Relaxed point defects in TaON (C2/m)

Each is one defect in a periodic cell, named by the atoms that it adds and removes. Nearby atoms may have rearranged, and its site needn't be the most stable one. Unless it was free, the lattice is the bulk crystal's, which may come from another functional.

One interstitial As atom (AsN24O24Ta24, charge -3), loosely relaxed in r2SCAN:
73
Lattice="4.4983 -5.7859 6.3982 4.4983 5.7859 6.3982 -8.564 -5.7859 6.416" pbc="T T T"
Ta 0.934 0.015 1.329
O 0.793 0.007 3.245
O 3.155 3.854 5.045
Ta -2.949 -3.888 5.114
O 3.156 -3.843 5.138
O -3.355 -1.931 5.117
O 3.156 -0.02 5.138
Ta 3.57 1.916 5.096
Ta 0.817 -3.845 5.175
Ta 0.817 -0.019 5.175
N 1.425 -1.931 5.426
N 1.413 1.926 5.446
N -5.093 -3.842 5.516
N -1.046 -3.776 5.519
N -1.046 -0.088 5.518
N -3.004 -4.276 7.122
N 3.525 -1.931 7.249
N 3.509 -5.79 7.283
N 3.509 1.926 7.283
N -5.496 -5.79 7.36
N 1.03 -3.864 7.357
N 1.03 0.002 7.356
O -0.485 -1.931 7.636
O -0.669 -5.794 7.733
Ta 1.611 -5.776 7.672
Ta -4.793 -3.772 7.735
Ta 1.631 -1.931 7.665
Ta 1.61 1.914 7.673
Ta 5.432 1.909 7.727
Ta -1.218 -3.782 7.783
Ta -1.219 -0.078 7.78
As -3.047 -1.929 8.985
O 1.761 -1.929 9.547
O -4.905 -7.717 9.571
O -1.21 -7.718 9.646
O 1.701 -5.767 9.558
O -5.082 -4.063 9.617
O 5.29 -1.932 9.633
O 1.703 1.906 9.558
O 5.292 1.917 9.643
O -1.085 -4.058 9.679
O -1.081 0.193 9.679
O 1.099 -3.82 11.34
O 1.099 -0.042 11.341
Ta -4.974 -7.718 11.507
Ta 1.549 -5.761 11.511
Ta 1.541 -1.932 11.476
Ta 5.328 -1.932 11.543
Ta 8.068 0.006 11.493
Ta -1.186 -7.717 11.558
Ta -1.201 -3.875 11.58
Ta -1.201 0.013 11.579
N 5.91 -0.002 11.845
N -3.071 -7.718 11.877
N -0.595 -5.806 11.914
N -3.085 -3.93 11.931
N -0.621 -1.931 11.854
N 3.451 -1.932 11.908
N -3.086 0.07 11.931
N 1.494 -5.369 13.519
N -1.047 -7.717 13.728
N 1.478 -1.931 13.673
N 5.538 -1.931 13.742
N -0.998 -3.858 13.757
Ta -3.146 -7.717 14.116
Ta -0.294 -5.875 14.133
O 3.83 -3.855 14.132
O -2.761 -1.931 14.14
Ta -0.402 -1.93 14.054
Ta 3.389 -1.93 14.111
O -2.719 -9.632 14.158
O -2.719 -5.802 14.157
O -0.585 -5.584 16.015

One interstitial As atom (AsN24O24Ta24, charge -1), loosely relaxed in r2SCAN:
73
Lattice="4.4983 -5.7859 6.3982 4.4983 5.7859 6.3982 -8.564 -5.7859 6.416" pbc="T T T"
Ta 0.915 -0.012 1.32
O 0.772 0.007 3.23
O 3.154 3.835 5.017
O 3.129 -3.873 5.068
Ta -2.954 -3.824 5.053
O -3.368 -1.901 5.122
O 3.136 -0.037 5.118
Ta 3.546 1.899 5.096
Ta 0.805 -3.882 5.156
Ta 0.806 -0.051 5.152
N 1.394 -1.958 5.424
N -5.079 -3.837 5.496
N -1.06 -0.127 5.513
N 1.391 1.908 5.463
N -1.073 -3.888 5.571
N 3.499 -1.929 7.227
N 3.513 -5.813 7.255
N 1.007 -0.008 7.343
N 3.49 1.918 7.273
N -5.502 -5.789 7.35
N 1.075 -3.887 7.352
N -3.027 -3.708 7.461
Ta 1.637 -5.818 7.647
Ta 1.597 1.9 7.631
O -0.692 -5.821 7.692
Ta -4.987 -3.776 7.735
O -0.491 -1.966 7.679
Ta 1.627 -1.929 7.671
Ta 5.378 -1.917 7.697
Ta -1.216 -0.083 7.727
Ta 5.403 1.909 7.725
Ta -1.065 -3.865 7.78
As -3.095 -2.082 8.807
O 1.692 -5.789 9.536
O -4.928 -7.72 9.555
O -1.207 -7.714 9.634
O -5.187 -4.057 9.609
O 5.264 -1.965 9.62
O 1.723 -1.809 9.563
O 5.243 1.918 9.636
O 1.683 1.955 9.578
O -1.037 -4.059 9.673
O -1.162 0.037 9.66
O 1.125 -3.799 11.318
Ta -4.997 -7.734 11.486
Ta -1.216 -7.708 11.544
Ta 1.547 -5.73 11.474
Ta 5.314 -1.954 11.526
Ta 1.545 -1.917 11.479
O 1.136 0.036 11.547
Ta -1.218 -3.858 11.576
Ta -1.199 0.017 11.574
N -0.621 -1.925 11.841
N 5.912 -0.025 11.828
N -3.096 -7.743 11.857
N -0.604 -5.794 11.878
N -3.102 -3.905 11.895
N 3.444 -1.966 11.91
N -3.081 0.01 11.906
N 1.488 -5.347 13.509
N -1.107 -7.691 13.71
N -1.023 -3.866 13.744
N 5.522 -1.954 13.735
N 1.467 -1.946 13.68
Ta -0.31 -5.825 14.046
O -2.751 -9.642 14.109
Ta 3.375 -1.971 14.113
O -2.757 -1.939 14.136
Ta -0.41 -1.928 14.052
O -2.767 -5.791 14.157
O 3.815 -3.891 14.164
O -0.415 -5.715 15.971
Ta -0.492 -5.796 17.881

One interstitial As atom (AsN24O24Ta24, charge +1), loosely relaxed in r2SCAN:
73
Lattice="4.4983 -5.7859 6.3982 4.4983 5.7859 6.3982 -8.564 -5.7859 6.416" pbc="T T T"
O 0.756 0.006 3.207
Ta -2.934 -3.829 5.002
O -3.366 -1.917 5.005
O 3.119 -0.005 5.039
O 3.162 3.858 4.99
Ta 0.82 -3.855 5.106
O 3.111 -3.853 5.066
Ta 0.813 -0.016 5.115
N 1.372 -1.936 5.407
N 1.413 1.931 5.436
N -1.061 -3.895 5.55
N -5.057 -3.837 5.468
N -1.065 0.005 5.546
N 3.522 -5.8 7.242
N 3.486 -1.924 7.197
N 3.513 1.934 7.238
N -5.489 -5.765 7.339
N 1.059 -3.89 7.338
N 1.061 0.004 7.332
N -3.009 -3.478 7.41
Ta 1.656 -5.817 7.601
Ta -4.97 -3.803 7.648
Ta 1.643 1.928 7.596
Ta -7.647 -5.793 7.718
O -0.74 -5.8 7.726
Ta -1.018 -3.899 7.718
O -0.474 -1.956 7.653
Ta 1.631 -1.935 7.67
Ta 5.348 -1.935 7.684
Ta -1.045 -0.054 7.738
As -3.089 -1.815 8.575
O -4.941 -7.721 9.535
O 1.693 -5.771 9.535
O 1.698 1.923 9.537
O -1.215 -7.729 9.606
O -4.966 -3.92 9.551
O -1.134 -3.868 9.634
O 1.692 -1.925 9.572
O 5.246 -1.927 9.599
O 5.253 1.911 9.602
O -1.057 0.075 9.657
Ta 1.558 -5.787 11.407
Ta -5.005 -7.716 11.459
Ta -1.23 -7.714 11.503
Ta -4.992 -3.868 11.472
O 1.146 -3.869 11.518
Ta 1.554 -1.919 11.487
Ta 5.319 -1.932 11.502
Ta -1.194 -3.861 11.557
Ta -1.182 0.011 11.563
O 1.168 0.027 11.55
N -3.108 -7.726 11.83
N -0.605 -1.922 11.834
N 5.914 -0.013 11.842
N -0.589 -5.801 11.85
N -3.08 -3.856 11.872
N 3.452 -1.934 11.908
N -3.072 0.007 11.865
N -1.16 -7.726 13.677
N -1.007 -3.866 13.725
N 1.467 -1.947 13.679
N 5.524 -1.939 13.736
N 1.462 -5.999 13.772
Ta -0.406 -1.935 14.045
O -2.749 -9.647 14.115
Ta -0.512 -5.853 14.058
O -2.751 -5.787 14.1
O 3.777 -3.887 14.112
Ta -3.154 -3.847 14.107
Ta 3.372 -1.977 14.094
O -2.734 -1.927 14.116
O -0.52 -5.67 15.962
Ta -0.491 -5.777 17.873

One interstitial As atom (AsN24O24Ta24, charge +3), loosely relaxed in r2SCAN:
73
Lattice="4.4983 -5.7859 6.3982 4.4983 5.7859 6.3982 -8.564 -5.7859 6.416" pbc="T T T"
As -0.97 -1.146 2.764
O 0.467 -0.06 3.225
O -3.344 -1.901 5.025
O 3.132 0.011 5.013
O 3.173 3.868 5.037
O 3.191 -3.872 5.134
Ta -2.91 -3.831 5.09
Ta 0.862 -3.81 5.124
Ta 0.873 0.023 5.254
N 1.448 -1.916 5.44
N 1.439 1.946 5.429
N -5.076 -3.836 5.474
N -1.008 -3.839 5.533
N -1.025 -0.031 5.553
N -2.982 -3.818 7.276
N 3.534 -1.874 7.279
N 1.05 0.019 7.334
N 3.528 1.969 7.281
N -5.452 -5.762 7.383
N 1.062 -3.813 7.38
N 3.523 -6.034 7.463
Ta 1.523 -5.736 7.52
Ta -7.447 -5.699 7.608
Ta -4.838 -3.794 7.679
Ta -1.101 -3.803 7.746
Ta 1.674 -1.905 7.684
Ta 5.425 -1.871 7.732
Ta -1.113 0.018 7.725
Ta 1.654 1.951 7.672
O -0.595 -5.761 7.796
O -0.67 -1.898 7.786
O -4.835 -7.727 9.585
O 2.048 -5.875 9.562
O -1.241 -3.852 9.648
O -4.815 -3.841 9.576
O 1.699 -1.868 9.573
O 5.315 -1.853 9.647
O -1.295 0.014 9.646
O 1.697 1.933 9.567
O 5.337 1.91 9.638
O -1.227 -7.679 9.651
O 1.157 -3.852 11.366
Ta -4.941 -7.713 11.492
Ta -4.948 -3.85 11.483
Ta -1.189 -3.826 11.544
Ta 1.584 -1.913 11.485
Ta 5.346 -1.938 11.534
Ta -1.119 0.026 11.508
O 1.098 0.021 11.467
Ta -1.186 -7.707 11.551
Ta 1.541 -5.755 11.59
N -0.586 -5.764 11.873
N -3.058 -3.84 11.948
N -0.586 -1.906 11.868
N 3.478 -1.883 11.939
N 6 0.02 11.894
N -3.054 -7.712 11.953
N -3.051 0.078 12.002
N 1.484 -5.745 13.664
N 1.505 -1.957 13.68
N -0.968 -7.69 13.769
N -0.97 -3.834 13.756
N 5.541 -1.928 13.768
Ta -0.412 -5.76 14.052
Ta -3.127 -3.826 14.122
Ta -0.354 -1.943 14.079
Ta 3.394 -1.933 14.145
O -2.67 -5.755 14.158
O 3.827 -3.851 14.166
O -2.715 -1.897 14.235
O -2.719 -9.605 14.255
O -0.288 -5.768 15.983
Ta -0.436 -5.801 17.837

One interstitial As atom (AsN24O24Ta24, charge -2, atomic moments summing to 0.6 μB), loosely relaxed in r2SCAN:
73
Lattice="4.4983 -5.7859 6.3982 4.4983 5.7859 6.3982 -8.564 -5.7859 6.416" pbc="T T T"
Ta 0.923 0.006 1.331
O 0.792 0.001 3.241
O 3.169 3.854 5.017
Ta -2.943 -3.878 5.115
O 3.156 -3.843 5.13
O -3.354 -1.931 5.117
O 3.156 -0.02 5.13
Ta 3.561 1.912 5.1
Ta 0.819 -3.845 5.171
Ta 0.819 -0.019 5.171
N 1.421 -1.931 5.434
N -5.094 -3.84 5.515
N -1.043 -3.781 5.53
N -1.043 -0.083 5.53
N 1.41 1.927 5.453
N -3.006 -4.224 7.155
N 3.523 -1.932 7.247
N 3.511 -5.789 7.278
N 3.51 1.925 7.278
N -5.501 -5.792 7.36
N 1.034 -3.866 7.359
N 1.033 0.003 7.358
O -0.666 -5.793 7.731
Ta 1.618 -5.781 7.677
Ta -4.832 -3.802 7.722
O -0.489 -1.931 7.688
Ta 1.636 -1.931 7.672
Ta 5.41 -1.931 7.709
Ta 1.617 1.918 7.677
Ta 5.422 1.917 7.729
Ta -1.178 -3.811 7.784
Ta -1.179 -0.052 7.783
As -3.063 -1.928 8.806
O -4.901 -7.717 9.57
O -1.207 -7.718 9.646
O 1.699 -5.764 9.564
O -5.079 -4.041 9.614
O 1.761 -1.929 9.557
O 5.285 -1.931 9.634
O 1.699 1.904 9.564
O 5.29 1.922 9.64
O -1.085 -4.03 9.685
O -1.084 0.166 9.686
O 1.105 -3.828 11.372
O 1.106 -0.034 11.374
Ta -4.976 -7.718 11.505
Ta 1.555 -5.77 11.513
Ta 1.548 -1.931 11.479
Ta 5.327 -1.932 11.545
Ta 8.059 0.01 11.498
Ta -1.196 -7.717 11.558
Ta -1.19 -3.876 11.594
Ta -1.19 0.015 11.593
N -0.621 -1.931 11.848
N -3.074 -7.718 11.881
N -0.596 -5.808 11.913
N -3.083 -3.874 11.897
N 3.453 -1.932 11.916
N -3.082 0.014 11.896
N 5.908 -0.004 11.851
N 1.492 -5.42 13.551
N -1.056 -7.717 13.738
N 1.478 -1.931 13.679
N 5.539 -1.931 13.749
N -1.003 -3.856 13.758
O -2.728 -9.641 14.141
O -2.728 -5.794 14.14
Ta -0.333 -5.846 14.12
O 3.833 -3.856 14.131
O -2.753 -1.931 14.143
Ta -0.401 -1.931 14.06
Ta 3.387 -1.931 14.118
O -0.581 -5.608 16.012

One interstitial As atom (AsN24O24Ta24, atomic moments summing to 0.6 μB), loosely relaxed in r2SCAN:
73
Lattice="4.4983 -5.7859 6.3982 4.4983 5.7859 6.3982 -8.564 -5.7859 6.416" pbc="T T T"
Ta 0.899 -0.015 1.314
O 0.768 0.009 3.223
O 3.122 -3.868 5.044
Ta -2.954 -3.849 5.037
O 3.153 3.844 5.005
Ta 0.805 -3.86 5.145
O -3.363 -1.924 5.139
Ta 0.827 -0.025 5.137
O 3.128 -0.027 5.112
Ta 3.549 1.906 5.078
N 1.388 -1.943 5.423
N -5.086 -3.848 5.487
N -1.045 -0.038 5.527
N 1.4 1.928 5.462
N -1.078 -3.859 5.58
N 3.504 -5.802 7.25
N 3.494 -1.934 7.22
N -5.523 -5.799 7.336
N 1.065 -3.869 7.348
N 1.058 0.019 7.343
N 3.502 1.943 7.261
N -3.049 -3.836 7.479
Ta 1.626 1.936 7.621
O -0.692 -5.789 7.723
Ta 1.633 -5.796 7.65
Ta -5.031 -3.8 7.705
O -0.494 -1.906 7.667
Ta 1.629 -1.917 7.678
Ta 5.369 -1.913 7.701
Ta -1.114 0.01 7.725
Ta 5.394 1.926 7.721
Ta -1.054 -3.825 7.763
As -3.103 -2.296 8.747
O -4.937 -7.708 9.553
O -1.194 -7.726 9.635
O 1.681 -5.802 9.56
O -5.189 -4.048 9.599
O 1.704 -1.881 9.576
O 5.252 -1.949 9.618
O -1.171 -0.006 9.643
O 5.232 1.92 9.63
O 1.685 1.957 9.571
O -0.981 -3.987 9.679
Ta -5 -7.728 11.483
Ta -1.222 -7.709 11.544
Ta 1.561 -5.772 11.477
O 1.159 -3.843 11.461
Ta 1.551 -1.929 11.495
Ta 5.315 -1.933 11.524
O 1.138 0.021 11.525
Ta -1.204 -3.868 11.569
Ta -1.206 0.002 11.573
N -0.611 -1.932 11.844
N 5.908 -0.009 11.837
N -3.1 -7.727 11.854
N -0.6 -5.797 11.869
N -3.093 -3.885 11.87
N 3.447 -1.938 11.923
N -3.089 -0.008 11.887
N -1.12 -7.683 13.715
N 1.482 -5.626 13.657
N -1.025 -3.862 13.744
N 1.469 -1.921 13.694
N 5.527 -1.928 13.739
Ta -0.399 -5.783 14.043
O -2.76 -9.644 14.097
O -2.775 -5.78 14.142
O 3.822 -3.86 14.145
O -2.756 -1.936 14.134
Ta -0.409 -1.919 14.056
Ta 3.377 -1.915 14.118
O -0.426 -5.752 15.956
Ta -0.502 -5.789 17.878

One interstitial As atom (AsN24O24Ta24, charge +2, atomic moments summing to 0.7 μB), loosely relaxed in r2SCAN:
73
Lattice="4.4983 -5.7859 6.3982 4.4983 5.7859 6.3982 -8.564 -5.7859 6.416" pbc="T T T"
Ta 0.899 -0.022 1.303
O 0.744 0.004 3.221
Ta -2.946 -3.849 5.022
O -3.392 -1.937 4.999
O 3.158 3.85 5.013
Ta 0.815 -3.862 5.117
O 3.107 -3.859 5.057
Ta 3.564 -1.935 5.068
Ta 0.817 -0.008 5.11
O 3.104 -0.01 5.059
N 1.376 -1.934 5.447
N -5.079 -3.858 5.475
N 1.414 1.926 5.46
N -1.069 -3.91 5.569
N -1.068 0.038 5.573
N -5.504 -5.793 7.349
N 3.509 -5.798 7.258
N 3.483 -1.935 7.252
N 3.513 1.928 7.259
N 1.042 -3.878 7.355
N -3.032 -3.497 7.422
N 1.038 0.013 7.361
Ta 1.648 -5.815 7.619
Ta 1.655 1.949 7.619
Ta -5.013 -3.86 7.656
Ta -1.013 -3.885 7.72
O -0.582 -1.936 7.727
Ta 1.619 -1.936 7.672
Ta 5.359 -1.935 7.706
Ta -1.004 0.036 7.714
Ta 5.402 1.937 7.709
O -0.734 -5.793 7.75
As -3.092 -1.937 8.615
O -4.908 -7.719 9.566
O -1.249 -7.717 9.638
O 1.688 -5.776 9.556
O -4.924 -3.928 9.564
O -1.171 -3.89 9.645
O 1.657 -1.935 9.58
O 5.263 -1.937 9.623
O -1.184 0 9.642
O 1.685 1.909 9.554
O 5.245 1.912 9.621
Ta 1.553 -5.813 11.421
Ta -1.219 -7.722 11.529
Ta -4.989 -3.87 11.484
Ta 1.548 -1.938 11.491
Ta 5.311 -1.936 11.522
Ta -1.198 -0.01 11.55
O 1.136 0.013 11.543
Ta -1.198 -3.861 11.555
O 1.143 -3.885 11.552
N -0.612 -1.937 11.847
N -3.101 -7.72 11.906
N -0.576 -5.8 11.878
N -3.08 -3.869 11.907
N 3.445 -1.936 11.932
N -3.082 -0.001 11.909
N 5.912 -0.011 11.857
N -1.089 -7.722 13.74
N 1.46 -1.925 13.693
N 1.469 -6.175 13.826
N -1.004 -3.864 13.751
N 5.523 -1.936 13.759
O -2.722 -9.654 14.138
O -2.721 -5.789 14.138
Ta -0.509 -5.798 14.052
O -2.738 -1.935 14.149
Ta -0.409 -1.933 14.071
Ta 3.353 -1.924 14.121
O 3.744 -3.854 14.154
O -0.425 -5.734 15.962
Ta -0.493 -5.785 17.882
